Relaxed structures: Pna21 BeSiN2(120) on P42/mnm TiO2(100)

1 cell of BeSiN2(120) on 4 of TiO2(100), with [001] along [010]; the film is strained by +3.1% and −1.8% in the plane and −0.3% along its normal. The learned potential PET-MAD placed the film on the substrate, for up to three pairs of terminations. DFT then relaxed up to 6 Å on each side of the interface, with the rest of the substrate held and the rest of the film rigid, and the same atoms of each slab alone.

The interface (28 Be, 56 N, 64 O, 28 Si and 32 Ti atoms), relaxed in r2SCAN+rVV10:
208
Lattice="0 4.5875 0 -11.8296 0 0 0 0 50.4" pbc="T T F"
O -8.874 1.715 7.679
O -5.917 1.715 7.679
O -2.959 1.715 7.679
O -0.002 1.715 7.679
Ti -10.354 2.211 8.654
Ti -7.397 2.211 8.654
Ti -4.44 2.211 8.654
Ti -1.482 2.211 8.654
O -11.827 3.413 9.436
O -8.87 3.413 9.436
O -5.912 3.413 9.436
O -2.955 3.413 9.436
O -10.35 1.005 10.022
O -7.393 1.005 10.022
O -4.435 1.005 10.022
O -1.478 1.005 10.022
Ti -8.882 4.555 10.896
Ti -5.925 4.555 10.896
Ti -2.967 4.555 10.896
Ti -0.01 4.555 10.896
O -10.352 3.74 11.79
O -7.394 3.74 11.79
O -4.437 3.74 11.79
O -1.479 3.74 11.79
O -8.872 1.45 12.304
O -5.914 1.45 12.304
O -2.957 1.45 12.304
O 0 1.45 12.304
Ti -10.351 2.294 13.209
Ti -7.394 2.294 13.209
Ti -4.436 2.294 13.209
Ti -1.479 2.294 13.209
O -8.872 3.192 14.107
O -5.915 3.192 14.107
O -2.957 3.192 14.107
O 0 3.192 14.107
O -10.351 0.898 14.605
O -7.394 0.898 14.605
O -4.436 0.898 14.605
O -1.479 0.898 14.605
Ti -8.872 0 15.503
Ti -5.915 0 15.503
Ti -2.957 0 15.503
Ti 0 0 15.503
O -10.351 3.689 16.401
O -7.394 3.689 16.401
O -4.436 3.689 16.401
O -1.479 3.689 16.401
O -8.872 1.396 16.898
O -5.915 1.396 16.898
O -2.957 1.396 16.898
O 0 1.396 16.898
Ti -10.351 2.294 17.797
Ti -7.394 2.294 17.797
Ti -4.436 2.294 17.797
Ti -1.479 2.294 17.797
O -8.872 3.192 18.694
O -5.915 3.192 18.694
O -2.957 3.192 18.694
O 0 3.192 18.694
O -10.351 0.898 19.192
O -7.394 0.898 19.192
O -4.436 0.898 19.192
O -1.479 0.898 19.192
Ti -8.872 0 20.09
Ti -5.915 0 20.09
Ti -2.957 0 20.09
Ti 0 0 20.09
O -1.494 3.694 20.949
O -10.337 3.689 20.955
O -7.384 3.694 20.972
O -4.448 3.697 20.972
O -8.874 1.382 21.548
O -5.911 1.411 21.524
O -2.971 1.395 21.539
O -11.826 1.359 21.557
Ti -7.437 2.249 22.332
Ti -4.398 2.264 22.352
Ti -1.389 2.352 22.449
Ti -10.447 2.347 22.481
O -0.001 3.299 23.14
O -5.921 3.324 23.229
O -8.879 3.353 23.208
O -2.955 3.382 23.203
O -7.398 1.079 23.855
O -4.427 1.086 23.876
O -1.498 1.23 23.997
O -10.351 1.252 24.093
Ti -2.843 0.06 24.497
Ti -5.961 4.54 24.54
Ti -8.94 4.534 24.577
O -7.432 3.81 25.498
O -4.414 3.802 25.516
Ti -11.652 0.814 25.591
O -10.407 3.9 25.587
O -1.413 3.887 25.554
N -10.459 1.524 27.007
N -1.366 1.521 26.958
N -4.508 1.541 27.123
N -7.463 1.559 27.134
Be -10.405 3.244 27.092
Be -7.438 3.228 27.088
Si -4.462 3.226 27.102
Si -1.491 3.215 27.08
Si -8.942 1.002 27.809
Si -5.989 1.004 27.845
Be -2.992 0.954 27.799
N -5.922 3.841 27.832
N -2.967 3.788 27.815
N -8.938 3.838 27.869
N -0.066 3.838 27.886
Be -0.07 0.999 27.99
N -8.976 1.543 29.487
N -5.951 1.522 29.53
N -2.999 1.518 29.536
Si -8.931 3.281 29.523
Be -5.978 3.264 29.508
Be -2.998 3.26 29.514
Si -0.034 3.292 29.55
N -0.09 1.555 29.578
Be -7.442 0.981 30.333
Si -4.492 0.991 30.316
Si -1.558 0.989 30.346
N -10.402 3.827 30.317
N -7.481 3.821 30.333
N -4.469 3.835 30.344
N -1.494 3.839 30.329
Be -10.396 0.981 30.353
N -10.405 1.525 32.021
N -7.49 1.547 32.008
N -4.507 1.547 31.972
N -1.504 1.525 31.99
Be -10.408 3.272 31.982
Si -7.435 3.285 31.994
Si -4.49 3.285 31.997
Be -1.543 3.274 31.984
Si -8.942 0.992 32.81
Be -5.967 0.981 32.818
Be -3.005 0.981 32.824
Si -0.054 0.994 32.804
N -8.892 3.838 32.797
N -5.97 3.824 32.778
N -3.042 3.827 32.813
N -0.043 3.842 32.828
N -0.071 1.547 34.45
N -8.898 1.525 34.468
N -5.969 1.525 34.498
N -3.054 1.547 34.486
Be -8.936 3.274 34.461
Be -5.972 3.272 34.46
Si -2.999 3.285 34.471
Si -0.054 3.285 34.474
Be -10.399 0.981 35.301
Si -7.448 0.994 35.281
Si -4.506 0.992 35.287
Be -1.531 0.981 35.295
N -10.436 3.827 35.291
N -7.437 3.842 35.305
N -4.456 3.838 35.275
N -1.534 3.824 35.255
N -7.465 1.547 36.927
N -4.462 1.525 36.945
Si -10.393 3.285 36.949
Be -4.5 3.274 36.939
Be -1.536 3.272 36.937
N -10.448 1.547 36.963
N -1.533 1.525 36.976
Si -7.448 3.285 36.952
N -8.927 3.824 37.733
Be -8.925 0.981 37.772
Be -5.963 0.981 37.778
Si -3.012 0.994 37.758
Si -0.07 0.992 37.764
N -6 3.827 37.768
N -3.001 3.842 37.783
N -0.02 3.838 37.752
N -8.94 1.543 39.445
N -0.04 1.531 39.421
N -3.034 1.553 39.417
Be -8.939 3.292 39.422
Si -5.979 3.31 39.429
Si -3.023 3.302 39.434
Be -0.039 3.284 39.418
N -6.01 1.563 39.451
Be -4.527 0.962 40.118
Si -10.408 0.976 40.216
Si -7.49 0.987 40.213
Be -1.505 0.962 40.161
N -10.411 3.833 40.233
N -4.5 3.842 40.198
N -1.577 3.823 40.243
N -7.425 3.859 40.177
N -7.45 1.54 41.908
N -10.432 1.556 41.879
Si -1.487 3.321 41.939
N -4.515 1.573 42.036
N -1.557 1.577 41.982
Si -10.359 3.319 41.97
Be -7.51 3.269 42.139
Be -4.543 3.282 42.051
Si -3.031 0.875 42.418
Be -0.036 0.871 42.42
Be -8.952 0.827 42.463
Si -6.012 0.814 42.469
N -0.048 3.879 42.611
N -5.977 3.807 42.716
N -2.982 3.848 42.655
N -8.949 3.869 42.67

The strained slab of Pna21 BeSiN2(120) alone (28 Be, 56 N and 28 Si atoms), relaxed in r2SCAN+rVV10:
112
Lattice="0 4.5875 0 -11.8296 0 0 0 0 28.8" pbc="T T F"
N -1.545 1.542 6.555
N -10.4 1.597 6.601
N -4.538 1.577 6.614
N -7.472 1.608 6.657
Be -10.403 3.147 6.793
Si -1.51 3.138 6.786
Be -7.484 3.19 6.841
Si -4.488 3.19 6.858
Be -0.01 1.006 7.146
Be -2.981 1.014 7.219
N -3.006 3.892 7.243
Si -8.99 1.045 7.298
Si -6.033 1.048 7.33
N -5.964 3.889 7.302
N -8.919 3.87 7.39
N -0.071 3.858 7.359
N -5.947 1.546 9.031
N -8.935 1.556 9.038
N -3.02 1.565 9.076
N -0.094 1.582 9.095
Si -8.943 3.288 9.054
Be -6.011 3.273 9.1
Be -2.994 3.273 9.144
Si -0.034 3.299 9.057
Be -10.411 1.016 9.842
Si -4.497 1.025 9.838
Si -1.541 1.031 9.843
N -10.411 3.854 9.827
N -1.513 3.87 9.828
Be -7.479 1.01 9.851
N -7.478 3.844 9.854
N -4.487 3.862 9.856
N -10.419 1.548 11.542
N -1.519 1.547 11.512
N -7.504 1.569 11.53
N -4.521 1.569 11.494
Be -10.423 3.294 11.504
Si -7.449 3.307 11.515
Si -4.504 3.307 11.518
Be -1.557 3.296 11.505
Si -8.956 1.014 12.331
Be -5.981 1.003 12.339
Be -3.019 1.003 12.345
Si -0.069 1.017 12.325
N -5.984 3.847 12.299
N -3.057 3.849 12.335
N -8.907 3.86 12.319
N -0.057 3.864 12.349
N -8.912 1.547 13.989
N -5.983 1.548 14.02
N -3.068 1.569 14.007
N -0.085 1.569 13.971
Be -8.951 3.296 13.983
Be -5.987 3.294 13.981
Si -3.014 3.307 13.993
Si -0.068 3.307 13.996
Be -10.413 1.003 14.822
Si -7.463 1.017 14.803
Si -4.52 1.014 14.809
Be -1.545 1.003 14.816
N -10.45 3.849 14.812
N -1.548 3.847 14.777
N -7.451 3.864 14.827
N -4.471 3.86 14.796
N -7.479 1.569 16.448
N -4.476 1.547 16.467
N -1.547 1.548 16.497
N -10.462 1.569 16.484
Si -10.407 3.307 16.47
Si -7.462 3.307 16.473
Be -4.515 3.296 16.46
Be -1.551 3.294 16.458
Be -8.939 1.003 17.294
Be -5.977 1.003 17.299
Si -3.026 1.017 17.28
Si -0.084 1.014 17.286
N -8.942 3.847 17.254
N -6.015 3.849 17.289
N -3.015 3.864 17.304
N -0.035 3.86 17.274
N -3.048 1.575 18.938
N -0.055 1.554 18.942
Be -8.953 3.314 18.943
Be -0.053 3.306 18.94
N -8.955 1.565 18.966
N -6.025 1.585 18.973
Si -5.994 3.332 18.951
Si -3.037 3.324 18.955
Be -4.541 0.984 19.639
Si -10.422 0.998 19.737
Si -7.504 1.009 19.734
Be -1.52 0.984 19.682
N -7.439 3.881 19.698
N -4.515 3.864 19.719
N -1.591 3.845 19.765
N -10.425 3.855 19.754
N -10.446 1.579 21.4
N -7.464 1.562 21.429
N -1.571 1.599 21.503
Si -10.373 3.341 21.492
Si -1.501 3.344 21.46
N -4.529 1.596 21.558
Be -4.558 3.305 21.572
Be -7.524 3.292 21.66
Si -3.046 0.898 21.94
Be -0.051 0.893 21.942
Be -8.966 0.849 21.985
Si -6.027 0.837 21.99
N -0.063 3.901 22.133
N -5.991 3.829 22.237
N -8.964 3.891 22.191
N -2.997 3.87 22.177
